Relaxed surfaces of PbBiZrYO6 (R3)

Miller indices refer to the conventional cell with roughly a = 5.9 Å, c = 14.8 Å. A slab's termination, or an adsorbate's site, needn't be the most stable one. Unless it was free, the lattice is the bulk crystal's, which may come from another functional.

A (01-12) slab (3 Bi, 18 O, 3 Pb, 3 Y and 3 Zr atoms), relaxed in r2SCAN+rVV10 with the first 10 atoms held:
30
Lattice="5.908 0 0 0 6.0086 0 0 0 26.1635" pbc="T T F"
O 3.342 5.588 11.862
O 5.318 2.635 12.003
Pb 0 0.224 12.188
Bi 2.954 3.359 12.278
O 1.612 1.63 13.46
O 1.367 4.41 13.571
Zr 0 2.924 14.05
Y 2.954 0.028 14.125
O 4.152 4.028 14.125
O 4.886 1.05 14.301
O 0.715 2.38 7.845
Pb 2.845 3.124 7.916
O 2.215 5.471 7.938
Bi 0.215 0.276 8.068
O 4.126 1.502 9.409
O 4.733 4.729 9.37
Zr 3.04 5.851 9.805
Y 5.901 2.951 9.873
O 1.054 0.767 10.04
O 2.054 3.82 10.173
O 0.257 2.717 16.138
Pb 3.193 3.246 16.241
O 2.398 5.619 16.217
Bi 5.798 0.484 16.506
O 4.513 4.61 17.714
O 4.352 1.418 17.895
Zr 2.822 5.912 18.114
O 1.272 1.206 18.231
Y 0.14 3.125 18.294
O 1.804 4.357 18.809

A (0001) slab (3 Bi, 18 O, 3 Pb, 3 Y and 3 Zr atoms), relaxed in r2SCAN+rVV10 with the first 10 atoms held:
30
Lattice="5.908 0 0 -2.954 5.1165 0 0 0 29.2013" pbc="T T F"
Y 0 3.411 12.597
O -0.59 1.521 13.538
O 1.932 3.845 13.538
O -1.342 4.867 13.538
Bi 2.954 1.705 14.29
Zr 0 0 14.938
O 4.152 0.565 15.89
O 1.367 1.238 15.89
O 3.342 3.313 15.89
Pb 0 3.411 16.605
Y 0 0 7.898
O 1.893 0.385 8.553
O 4.628 1.447 8.553
O 2.341 3.284 8.553
Bi 0 3.411 9.406
Zr 2.954 1.705 9.857
O 1.234 2.293 10.899
O -1.585 2.901 10.899
O 0.351 5.039 10.899
Pb 0 0 11.737
Y 2.954 1.705 17.603
O -0.905 2.039 18.398
O 1.641 3.313 18.398
O -0.735 4.881 18.398
Bi 0 0 19.465
Zr 0 3.411 19.813
O 0.911 1.76 20.694
O -1.885 3.448 20.694
O 0.974 5.025 20.694
Pb 2.954 1.705 21.723

A (02-21) slab (5 Bi, 30 O, 5 Pb, 5 Y and 5 Zr atoms), relaxed in r2SCAN+rVV10 with the first 17 atoms held:
50
Lattice="5.908 0 0 -2.954 10.0391 0 0 0 27.7433" pbc="T T F"
Y 0 5.249 11.849
O 4.321 3.54 12.029
O 3.342 8.478 12.505
Pb 0 9.199 12.53
O 1.198 3.426 12.692
O 4.566 0.97 13.095
Zr 2.954 2.392 13.087
Bi 2.954 6.629 13.818
O -0.59 5.855 13.872
O 1.932 0.796 14.102
Y 2.954 9.834 14.37
O 1.367 8.125 14.55
O 3.342 3.024 15.026
Pb 0 3.745 15.051
O -1.756 8.011 15.213
O 1.612 5.555 15.616
Zr 0 6.977 15.608
O -0.318 5.012 7.677
O 1.658 2.096 8.103
Zr 0.064 3.149 8.336
Bi -0.086 6.919 8.516
O 1.951 6.675 9.057
O 4.61 1.988 9.153
Y 2.791 0.661 9.371
O -1.685 9.085 9.555
Pb 2.894 4.703 9.959
O 0.561 3.849 10.135
O -1.157 6.408 10.315
O 1.266 9.192 10.338
Zr 2.857 8.031 10.483
O 2.333 1.27 11.391
Bi -0.059 1.972 11.363
O 2.057 6.16 11.669
Bi 2.826 1.2 16.33
O 5.443 0.338 16.446
O -1.016 5.379 16.6
Y 2.971 4.402 16.828
O 1.317 2.619 16.959
Pb 3.052 8.464 17.514
O 0.414 7.547 17.619
O 3.996 2.545 17.915
O 1.647 0.134 18.284
Zr -0.046 1.557 18.29
O 2.233 5.087 18.827
Bi 0.131 5.643 18.907
O 1.976 9.973 19.165
Y 0.158 8.955 19.331
O 0.633 2.699 19.743
Pb 2.718 3.211 19.972
O 0.055 7.108 20.354

A (10-14) slab (4 Bi, 24 O, 4 Pb, 4 Y and 4 Zr atoms), relaxed in r2SCAN+rVV10 with the first 16 atoms held:
40
Lattice="5.908 0 0 0 8.4266 0 0 0 27.0875" pbc="T T F"
Bi 2.954 0.324 11.674
Pb 2.954 4.444 11.802
Y 0 6.376 12.044
Zr 0 2.085 12.15
O 5.318 0.032 12.392
O 0.388 4.103 12.439
O 1.612 1.465 13.431
O 4.321 5.784 13.657
O 4.886 2.292 14.031
O 1.198 6.328 14.052
Bi 0 4.466 14.677
Pb 0 0.16 14.806
Y 2.954 2.091 15.047
Zr 2.954 6.227 15.154
O 2.364 4.174 15.395
O 3.342 8.246 15.442
O 4.131 6.083 7.645
O 4.741 2.346 8.052
O 1.073 6.578 8.21
Bi 5.654 4.937 8.466
Pb 5.596 0.442 8.716
Y 2.95 2.333 9.127
Zr 2.815 6.388 9.103
O 3.405 0.013 9.452
O 2.379 4.367 9.502
O 4.729 5.707 10.307
O 1.294 1.571 10.603
O 4.137 2.241 11.026
O 2.034 6.634 11.143
O 1.182 1.648 16.42
O 4.574 5.699 16.414
O 1.843 6.368 17.028
O 4.053 2.099 17.139
Bi 3.127 0.251 17.794
Pb 2.757 4.123 17.801
Y 5.898 6.193 17.937
Zr 0.212 1.938 18.074
O 0.345 4 18.288
O 5.303 8.361 18.385
O 1.868 1.597 19.073
